Relaxed structures from a DFT study of AlMeCl2 adsorbed on bare Ru(0001)

They can include metastable forms and reference structures, such as a clean host or a free molecule. Learned potentials proposed many of the starting structures, and made any amorphous part.

A slab (AlCCl2H3Ru64), relaxed in r2SCAN+rVV10 with the first 32 atoms held:
71
Lattice="10.788 0 0 -5.394 9.3427 0 0 0 27" pbc="T T F"
Ru 0 1.557 5
Ru 2.697 1.557 5
Ru 5.394 1.557 5
Ru 8.091 1.557 5
Ru -1.349 3.893 5
Ru 1.349 3.893 5
Ru 4.045 3.893 5
Ru 6.743 3.893 5
Ru -2.697 6.229 5
Ru 0 6.229 5
Ru 2.697 6.229 5
Ru 5.394 6.229 5
Ru -4.045 8.564 5
Ru -1.349 8.564 5
Ru 1.349 8.564 5
Ru 4.045 8.564 5
Ru 1.349 0.779 7.126
Ru 4.045 0.779 7.126
Ru 6.743 0.779 7.126
Ru 9.44 0.779 7.126
Ru 0 3.114 7.126
Ru 2.697 3.114 7.126
Ru 5.394 3.114 7.126
Ru 8.091 3.114 7.126
Ru -1.349 5.45 7.126
Ru 1.349 5.45 7.126
Ru 4.045 5.45 7.126
Ru 6.743 5.45 7.126
Ru -2.697 7.786 7.126
Ru 0 7.786 7.126
Ru 2.697 7.786 7.126
Ru 5.394 7.786 7.126
Ru 8.101 1.547 9.249
Ru 2.708 1.553 9.243
Ru -1.347 3.886 9.249
Ru 1.359 3.89 9.241
Ru 4.052 3.888 9.244
Ru 6.755 3.885 9.226
Ru 0.008 6.227 9.243
Ru 5.402 6.226 9.223
Ru -4.041 8.557 9.249
Ru -1.339 8.557 9.245
Ru 0.013 1.555 9.265
Ru 5.399 1.55 9.255
Ru -2.698 6.221 9.266
Ru 2.701 6.221 9.258
Ru 1.357 8.559 9.254
Ru 4.051 8.562 9.251
Ru 1.335 0.79 11.289
Ru 4.075 0.795 11.29
Ru 6.745 0.779 11.296
Ru 9.448 0.776 11.296
Ru 0.006 3.088 11.287
Ru 2.703 3.114 11.294
Ru 5.405 3.128 11.296
Ru 8.078 3.09 11.291
Ru -1.313 5.422 11.333
Ru 4.067 5.447 11.296
Ru 6.704 5.419 11.306
Ru 1.379 5.46 11.291
Ru -2.699 7.822 11.336
Ru 0.046 7.811 11.29
Ru 2.704 7.778 11.296
Ru 5.375 7.778 11.291
Al -3.024 5.99 13.544
Cl -0.835 5.275 13.74
Cl -2.606 8.244 13.76
C 6.813 5.403 15.139
H 6.728 4.314 15.153
H 5.804 5.822 15.154
H 7.335 5.724 16.045

A slab (AlCCl2H3Ru64), relaxed in r2SCAN+rVV10 with the first 32 atoms held:
71
Lattice="10.788 0 0 -5.394 9.3427 0 0 0 27" pbc="T T F"
Ru 0 1.557 5
Ru 2.697 1.557 5
Ru 5.394 1.557 5
Ru 8.091 1.557 5
Ru -1.349 3.893 5
Ru 1.349 3.893 5
Ru 4.045 3.893 5
Ru 6.743 3.893 5
Ru -2.697 6.229 5
Ru 0 6.229 5
Ru 2.697 6.229 5
Ru 5.394 6.229 5
Ru -4.045 8.564 5
Ru -1.349 8.564 5
Ru 1.349 8.564 5
Ru 4.045 8.564 5
Ru 1.349 0.779 7.126
Ru 4.045 0.779 7.126
Ru 6.743 0.779 7.126
Ru 9.44 0.779 7.126
Ru 0 3.114 7.126
Ru 2.697 3.114 7.126
Ru 5.394 3.114 7.126
Ru 8.091 3.114 7.126
Ru -1.349 5.45 7.126
Ru 1.349 5.45 7.126
Ru 4.045 5.45 7.126
Ru 6.743 5.45 7.126
Ru -2.697 7.786 7.126
Ru 0 7.786 7.126
Ru 2.697 7.786 7.126
Ru 5.394 7.786 7.126
Ru 0.012 1.551 9.247
Ru 2.701 1.553 9.247
Ru 5.403 1.554 9.244
Ru 8.1 1.552 9.244
Ru -1.343 3.894 9.238
Ru 4.056 3.893 9.239
Ru 0.013 6.225 9.25
Ru 2.701 6.225 9.25
Ru -4.038 8.556 9.215
Ru 1.356 8.564 9.245
Ru 1.356 3.886 9.262
Ru 6.75 3.885 9.265
Ru -2.685 6.222 9.257
Ru 5.401 6.223 9.254
Ru -1.34 8.565 9.252
Ru 4.054 8.565 9.252
Ru 1.353 0.749 11.302
Ru 4.055 0.75 11.295
Ru 6.745 0.778 11.297
Ru 9.437 0.751 11.296
Ru -0.03 3.12 11.335
Ru 2.736 3.122 11.333
Ru 5.417 3.118 11.29
Ru 8.075 3.116 11.29
Ru 6.749 5.449 11.294
Ru -1.363 5.473 11.289
Ru 1.356 5.49 11.286
Ru 4.071 5.476 11.289
Ru -2.694 7.801 11.291
Ru 0.006 7.794 11.297
Ru 2.699 7.792 11.296
Ru 5.4 7.798 11.293
Al 1.344 1.886 13.569
Cl -0.37 3.402 13.762
Cl 3.08 3.377 13.762
H 0.452 0.113 15.163
H 2.218 0.11 15.165
C 1.336 0.754 15.152
H 1.336 1.361 16.062

A slab (AlCCl2H3Ru64), relaxed in r2SCAN+rVV10 with the first 32 atoms held:
71
Lattice="10.788 0 0 -5.394 9.3427 0 0 0 27" pbc="T T F"
Ru 0 1.557 5
Ru 2.697 1.557 5
Ru 5.394 1.557 5
Ru 8.091 1.557 5
Ru -1.349 3.893 5
Ru 1.349 3.893 5
Ru 4.045 3.893 5
Ru 6.743 3.893 5
Ru -2.697 6.229 5
Ru 0 6.229 5
Ru 2.697 6.229 5
Ru 5.394 6.229 5
Ru -4.045 8.564 5
Ru -1.349 8.564 5
Ru 1.349 8.564 5
Ru 4.045 8.564 5
Ru 1.349 0.779 7.126
Ru 4.045 0.779 7.126
Ru 6.743 0.779 7.126
Ru 9.44 0.779 7.126
Ru 0 3.114 7.126
Ru 2.697 3.114 7.126
Ru 5.394 3.114 7.126
Ru 8.091 3.114 7.126
Ru -1.349 5.45 7.126
Ru 1.349 5.45 7.126
Ru 4.045 5.45 7.126
Ru 6.743 5.45 7.126
Ru -2.697 7.786 7.126
Ru 0 7.786 7.126
Ru 2.697 7.786 7.126
Ru 5.394 7.786 7.126
Ru 2.705 1.556 9.244
Ru 8.099 1.555 9.223
Ru -1.344 3.885 9.249
Ru 1.358 3.886 9.245
Ru 0.011 6.224 9.243
Ru 5.404 6.218 9.249
Ru -4.044 8.558 9.249
Ru -1.338 8.561 9.242
Ru 1.355 8.559 9.244
Ru 4.058 8.557 9.226
Ru -0.001 1.549 9.266
Ru 5.397 1.549 9.258
Ru 4.054 3.888 9.254
Ru 6.748 3.891 9.25
Ru -2.684 6.226 9.265
Ru 2.702 6.222 9.256
Ru 9.402 0.748 11.306
Ru 1.384 0.751 11.332
Ru 4.076 0.789 11.291
Ru 6.764 0.776 11.296
Ru 2.743 3.139 11.29
Ru 5.401 3.107 11.296
Ru 8.072 3.106 11.29
Ru -0.002 3.151 11.335
Ru 6.751 5.447 11.296
Ru -1.363 5.461 11.289
Ru 1.378 5.467 11.29
Ru 4.049 5.451 11.296
Ru -2.692 7.76 11.288
Ru 0.006 7.786 11.294
Ru 2.707 7.799 11.296
Ru 5.381 7.761 11.291
Al -0.33 1.318 13.546
Cl 1.857 0.604 13.739
Cl 0.083 3.57 13.759
C 9.515 0.728 15.144
H 8.506 1.147 15.17
H 4.033 8.982 15.155
H 10.046 1.044 16.046

A slab (AlCCl2H3Ru64), relaxed in r2SCAN+rVV10 with the first 32 atoms held:
71
Lattice="10.788 0 0 -5.394 9.3427 0 0 0 27" pbc="T T F"
Ru 0 1.557 5
Ru 2.697 1.557 5
Ru 5.394 1.557 5
Ru 8.091 1.557 5
Ru -1.349 3.893 5
Ru 1.349 3.893 5
Ru 4.045 3.893 5
Ru 6.743 3.893 5
Ru -2.697 6.229 5
Ru 0 6.229 5
Ru 2.697 6.229 5
Ru 5.394 6.229 5
Ru -4.045 8.564 5
Ru -1.349 8.564 5
Ru 1.349 8.564 5
Ru 4.045 8.564 5
Ru 1.349 0.779 7.126
Ru 4.045 0.779 7.126
Ru 6.743 0.779 7.126
Ru 9.44 0.779 7.126
Ru 0 3.114 7.126
Ru 2.697 3.114 7.126
Ru 5.394 3.114 7.126
Ru 8.091 3.114 7.126
Ru -1.349 5.45 7.126
Ru 1.349 5.45 7.126
Ru 4.045 5.45 7.126
Ru 6.743 5.45 7.126
Ru -2.697 7.786 7.126
Ru 0 7.786 7.126
Ru 2.697 7.786 7.126
Ru 5.394 7.786 7.126
Ru 0.002 1.552 9.239
Ru 2.708 1.55 9.247
Ru 5.405 1.555 9.215
Ru 1.357 3.888 9.244
Ru -2.692 6.22 9.239
Ru 0.007 6.223 9.244
Ru 2.701 6.223 9.245
Ru 5.4 6.227 9.25
Ru -1.343 8.564 9.246
Ru 8.104 1.55 9.257
Ru -1.338 3.891 9.265
Ru 4.049 3.885 9.251
Ru 6.751 3.89 9.254
Ru -4.036 8.562 9.262
Ru 1.352 8.557 9.252
Ru 4.055 8.555 9.25
Ru 1.328 0.802 11.335
Ru 4.073 0.79 11.302
Ru 6.73 0.769 11.291
Ru 9.413 0.78 11.29
Ru -0.009 3.127 11.29
Ru 2.72 3.131 11.296
Ru 5.386 3.103 11.293
Ru 8.096 3.109 11.294
Ru -1.34 5.428 11.29
Ru 1.351 5.448 11.297
Ru 4.041 5.445 11.296
Ru 6.732 5.415 11.289
Ru -2.684 7.748 11.333
Ru 0.03 7.792 11.294
Ru 2.692 7.777 11.297
Ru 5.364 7.759 11.286
Al 3.08 0.236 13.568
Cl 0.907 0.957 13.76
Cl -2.734 7.329 13.762
H 5.055 0.378 15.164
C 4.052 0.812 15.153
H 4.157 1.899 15.165
H 3.53 0.502 16.063

A slab (AlCCl2H3Ru64), relaxed in r2SCAN+rVV10 with the first 32 atoms held:
71
Lattice="10.788 0 0 -5.394 9.3427 0 0 0 27" pbc="T T F"
Ru 0 1.557 5
Ru 2.697 1.557 5
Ru 5.394 1.557 5
Ru 8.091 1.557 5
Ru -1.349 3.893 5
Ru 1.349 3.893 5
Ru 4.045 3.893 5
Ru 6.743 3.893 5
Ru -2.697 6.229 5
Ru 0 6.229 5
Ru 2.697 6.229 5
Ru 5.394 6.229 5
Ru -4.045 8.564 5
Ru -1.349 8.564 5
Ru 1.349 8.564 5
Ru 4.045 8.564 5
Ru 1.349 0.779 7.126
Ru 4.045 0.779 7.126
Ru 6.743 0.779 7.126
Ru 9.44 0.779 7.126
Ru 0 3.114 7.126
Ru 2.697 3.114 7.126
Ru 5.394 3.114 7.126
Ru 8.091 3.114 7.126
Ru -1.349 5.45 7.126
Ru 1.349 5.45 7.126
Ru 4.045 5.45 7.126
Ru 6.743 5.45 7.126
Ru -2.697 7.786 7.126
Ru 0 7.786 7.126
Ru 2.697 7.786 7.126
Ru 5.394 7.786 7.126
Ru 5.407 1.549 9.23
Ru 2.698 1.556 9.246
Ru 8.093 1.554 9.227
Ru -1.346 3.886 9.227
Ru 1.358 3.888 9.245
Ru 4.048 3.892 9.225
Ru 0.012 6.232 9.248
Ru 0.007 1.546 9.251
Ru 6.753 3.884 9.256
Ru -2.696 6.228 9.255
Ru 2.707 6.232 9.259
Ru 5.398 6.221 9.253
Ru 1.359 8.55 9.253
Ru -4.033 8.559 9.253
Ru -1.345 8.555 9.256
Ru 4.055 8.556 9.259
Ru 1.357 0.767 11.294
Ru 4.054 0.79 11.294
Ru 6.746 0.778 11.298
Ru 9.433 0.784 11.293
Ru -0.006 3.114 11.311
Ru 2.74 3.097 11.291
Ru 5.343 3.091 11.302
Ru 8.106 3.07 11.305
Ru -1.322 5.449 11.296
Ru 1.354 5.444 11.309
Ru 4.042 5.441 11.29
Ru 6.739 5.471 11.342
Ru -2.676 7.816 11.294
Ru 0.002 7.826 11.295
Ru 2.714 7.8 11.296
Ru 5.377 7.801 11.293
Cl 0.013 4.686 13.237
Al 6.696 3.475 13.417
Cl 6.756 5.755 13.793
H 6.666 1.574 15.116
C 6.723 2.663 15.184
H 7.645 2.927 15.709
H 5.883 3.016 15.787

A slab (AlCCl2H3Ru64), relaxed in rev-vdW-DF2 with the first 32 atoms held:
71
Lattice="10.8452 0 0 -5.4226 9.3922 0 0 0 27.1431" pbc="T T F"
Ru 0 1.565 5.026
Ru 2.711 1.565 5.026
Ru 5.423 1.565 5.026
Ru 8.134 1.565 5.026
Ru -1.356 3.914 5.026
Ru 1.356 3.914 5.026
Ru 4.066 3.914 5.026
Ru 6.779 3.914 5.026
Ru -2.711 6.262 5.026
Ru 0 6.262 5.026
Ru 2.711 6.262 5.026
Ru 5.423 6.262 5.026
Ru -4.066 8.609 5.026
Ru -1.356 8.609 5.026
Ru 1.356 8.609 5.026
Ru 4.066 8.609 5.026
Ru 1.356 0.783 7.164
Ru 4.066 0.783 7.164
Ru 6.779 0.783 7.164
Ru 9.49 0.783 7.164
Ru 0 3.131 7.164
Ru 2.711 3.131 7.164
Ru 5.423 3.131 7.164
Ru 8.134 3.131 7.164
Ru -1.356 5.479 7.164
Ru 1.356 5.479 7.164
Ru 4.066 5.479 7.164
Ru 6.779 5.479 7.164
Ru -2.711 7.827 7.164
Ru 0 7.827 7.164
Ru 2.711 7.827 7.164
Ru 5.423 7.827 7.164
Ru 0.012 1.564 9.311
Ru 2.72 1.562 9.291
Ru 5.425 1.56 9.303
Ru 8.143 1.557 9.296
Ru -1.355 3.909 9.297
Ru 1.364 3.911 9.29
Ru 4.072 3.909 9.291
Ru 6.788 3.906 9.273
Ru -2.713 6.255 9.311
Ru 0.007 6.261 9.293
Ru 2.713 6.254 9.305
Ru 5.427 6.261 9.27
Ru -4.064 8.603 9.297
Ru -1.347 8.604 9.295
Ru 1.361 8.605 9.302
Ru 4.072 8.609 9.298
Ru 0.006 3.105 11.349
Ru 1.342 0.796 11.35
Ru 4.096 0.802 11.352
Ru 6.78 0.783 11.357
Ru 9.497 0.781 11.357
Ru 2.715 3.131 11.357
Ru 5.431 3.142 11.356
Ru 8.119 3.106 11.352
Ru -1.326 5.453 11.393
Ru 1.388 5.49 11.352
Ru 4.085 5.476 11.356
Ru 6.745 5.452 11.364
Ru 2.716 7.82 11.357
Ru 5.402 7.82 11.352
Ru -2.716 7.859 11.396
Ru 0.045 7.852 11.353
Al -3.104 5.982 13.638
Cl -0.896 5.276 13.81
Cl -2.659 8.248 13.829
H 6.713 4.308 15.269
C 6.807 5.404 15.258
H 5.795 5.835 15.287
H 7.355 5.723 16.157

A slab (AlCCl2H3Ru64), relaxed in vdW-DF2 with the first 32 atoms held:
71
Lattice="11.1785 0 0 -5.5893 9.6809 0 0 0 27.9774" pbc="T T F"
Ru 0 1.613 5.181
Ru 2.795 1.613 5.181
Ru 5.589 1.613 5.181
Ru 8.384 1.613 5.181
Ru -1.398 4.034 5.181
Ru 1.398 4.034 5.181
Ru 4.191 4.034 5.181
Ru 6.987 4.034 5.181
Ru -2.795 6.455 5.181
Ru 0 6.455 5.181
Ru 2.795 6.455 5.181
Ru 5.589 6.455 5.181
Ru -4.191 8.874 5.181
Ru -1.398 8.874 5.181
Ru 1.398 8.874 5.181
Ru 4.191 8.874 5.181
Ru 1.398 0.807 7.384
Ru 4.191 0.807 7.384
Ru 6.987 0.807 7.384
Ru 9.782 0.807 7.384
Ru 0 3.227 7.384
Ru 2.795 3.227 7.384
Ru 5.589 3.227 7.384
Ru 8.384 3.227 7.384
Ru -1.398 5.647 7.384
Ru 1.398 5.647 7.384
Ru 4.191 5.647 7.384
Ru 6.987 5.647 7.384
Ru -2.795 8.068 7.384
Ru 0 8.068 7.384
Ru 2.795 8.068 7.384
Ru 5.589 8.068 7.384
Ru 0.01 1.613 9.593
Ru 2.804 1.609 9.575
Ru 5.591 1.608 9.586
Ru 8.393 1.602 9.582
Ru -1.397 4.032 9.583
Ru 1.405 4.033 9.574
Ru 4.198 4.031 9.575
Ru 6.994 4.03 9.555
Ru -2.794 6.449 9.605
Ru 2.796 6.447 9.588
Ru 0.006 6.451 9.586
Ru 5.596 6.451 9.553
Ru -4.187 8.868 9.582
Ru -1.391 8.87 9.586
Ru 1.399 8.868 9.586
Ru 4.194 8.877 9.582
Ru 1.384 0.827 11.692
Ru 4.222 0.833 11.698
Ru 6.985 0.803 11.703
Ru 9.789 0.805 11.702
Ru 0.012 3.2 11.691
Ru 2.796 3.227 11.703
Ru 5.596 3.24 11.702
Ru 8.367 3.197 11.691
Ru -1.371 5.614 11.748
Ru 4.21 5.643 11.701
Ru 6.961 5.625 11.728
Ru 1.436 5.655 11.697
Ru -2.808 8.101 11.748
Ru 0.044 8.092 11.699
Ru 2.794 8.06 11.702
Ru 5.561 8.063 11.691
Al -3.403 6.073 14.146
Cl -1.203 5.344 14.319
Cl -2.961 8.346 14.324
H 6.661 4.379 15.715
C 6.761 5.467 15.721
H 5.757 5.9 15.721
H 7.269 5.764 16.643

A slab (AlCCl2H3Ru64), relaxed in rev-vdW-DF2 with the first 32 atoms held:
71
Lattice="10.8452 0 0 -5.4226 9.3922 0 0 0 27.1431" pbc="T T F"
Ru 0 1.565 5.026
Ru 2.711 1.565 5.026
Ru 5.423 1.565 5.026
Ru 8.134 1.565 5.026
Ru -1.356 3.914 5.026
Ru 1.356 3.914 5.026
Ru 4.066 3.914 5.026
Ru 6.779 3.914 5.026
Ru -2.711 6.262 5.026
Ru 0 6.262 5.026
Ru 2.711 6.262 5.026
Ru 5.423 6.262 5.026
Ru -4.066 8.609 5.026
Ru -1.356 8.609 5.026
Ru 1.356 8.609 5.026
Ru 4.066 8.609 5.026
Ru 1.356 0.783 7.164
Ru 4.066 0.783 7.164
Ru 6.779 0.783 7.164
Ru 9.49 0.783 7.164
Ru 0 3.131 7.164
Ru 2.711 3.131 7.164
Ru 5.423 3.131 7.164
Ru 8.134 3.131 7.164
Ru -1.356 5.479 7.164
Ru 1.356 5.479 7.164
Ru 4.066 5.479 7.164
Ru 6.779 5.479 7.164
Ru -2.711 7.827 7.164
Ru 0 7.827 7.164
Ru 2.711 7.827 7.164
Ru 5.423 7.827 7.164
Ru 0.006 1.555 9.299
Ru 2.711 1.566 9.293
Ru 5.434 1.559 9.279
Ru 8.136 1.564 9.276
Ru -1.354 3.908 9.275
Ru 1.365 3.908 9.294
Ru 4.067 3.914 9.272
Ru 6.788 3.906 9.301
Ru -2.712 6.262 9.304
Ru 0.01 6.266 9.296
Ru 2.721 6.264 9.307
Ru 5.425 6.255 9.302
Ru -4.055 8.605 9.3
Ru -1.354 8.6 9.302
Ru 1.364 8.597 9.3
Ru 4.075 8.602 9.306
Ru 1.363 0.771 11.356
Ru 4.073 0.791 11.354
Ru 6.78 0.78 11.36
Ru 9.483 0.784 11.354
Ru -0.006 3.128 11.371
Ru 2.754 3.113 11.353
Ru 5.376 3.107 11.361
Ru 8.146 3.086 11.363
Ru -1.334 5.481 11.358
Ru 1.363 5.474 11.37
Ru 4.062 5.472 11.351
Ru 6.774 5.493 11.402
Ru 2.727 7.839 11.357
Ru 5.407 7.844 11.354
Ru -2.693 7.859 11.355
Ru 0.001 7.868 11.357
Cl 0.011 4.706 13.293
Al 6.741 3.377 13.502
Cl 6.81 5.675 13.869
H 6.709 1.451 15.184
C 6.737 2.547 15.273
H 7.643 2.831 15.832
H 5.861 2.877 15.853

A slab (AlCCl2H3Ru64), relaxed in vdW-DF2 with the first 32 atoms held:
71
Lattice="11.1785 0 0 -5.5893 9.6809 0 0 0 27.9774" pbc="T T F"
Ru 0 1.613 5.181
Ru 2.795 1.613 5.181
Ru 5.589 1.613 5.181
Ru 8.384 1.613 5.181
Ru -1.398 4.034 5.181
Ru 1.398 4.034 5.181
Ru 4.191 4.034 5.181
Ru 6.987 4.034 5.181
Ru -2.795 6.455 5.181
Ru 0 6.455 5.181
Ru 2.795 6.455 5.181
Ru 5.589 6.455 5.181
Ru -4.191 8.874 5.181
Ru -1.398 8.874 5.181
Ru 1.398 8.874 5.181
Ru 4.191 8.874 5.181
Ru 1.398 0.807 7.384
Ru 4.191 0.807 7.384
Ru 6.987 0.807 7.384
Ru 9.782 0.807 7.384
Ru 0 3.227 7.384
Ru 2.795 3.227 7.384
Ru 5.589 3.227 7.384
Ru 8.384 3.227 7.384
Ru -1.398 5.647 7.384
Ru 1.398 5.647 7.384
Ru 4.191 5.647 7.384
Ru 6.987 5.647 7.384
Ru -2.795 8.068 7.384
Ru 0 8.068 7.384
Ru 2.795 8.068 7.384
Ru 5.589 8.068 7.384
Ru 0.005 1.605 9.588
Ru 2.794 1.615 9.577
Ru 5.6 1.609 9.564
Ru 8.385 1.614 9.561
Ru -1.397 4.027 9.559
Ru 1.407 4.028 9.58
Ru 4.193 4.034 9.553
Ru 6.996 4.027 9.593
Ru 5.593 6.448 9.589
Ru -2.796 6.455 9.597
Ru 0.011 6.459 9.582
Ru 2.802 6.456 9.596
Ru -4.181 8.87 9.584
Ru -1.396 8.864 9.584
Ru 1.405 8.858 9.583
Ru 4.2 8.866 9.589
Ru 1.405 0.793 11.701
Ru 4.197 0.815 11.698
Ru 6.987 0.795 11.701
Ru 9.775 0.806 11.699
Ru -0.011 3.216 11.716
Ru 2.847 3.206 11.697
Ru 5.543 3.195 11.721
Ru 8.394 3.171 11.718
Ru 1.41 5.642 11.716
Ru 4.185 5.643 11.694
Ru -1.377 5.655 11.698
Ru -2.777 8.104 11.7
Ru -0.002 8.112 11.7
Ru 2.814 8.079 11.703
Ru 5.575 8.086 11.699
Ru 6.979 5.667 11.754
Cl 0.012 4.854 13.752
Al 6.952 3.378 13.912
Cl 7.023 5.655 14.362
H 6.9 1.352 15.499
C 6.949 2.435 15.642
H 6.091 2.744 16.246
H 7.858 2.671 16.202
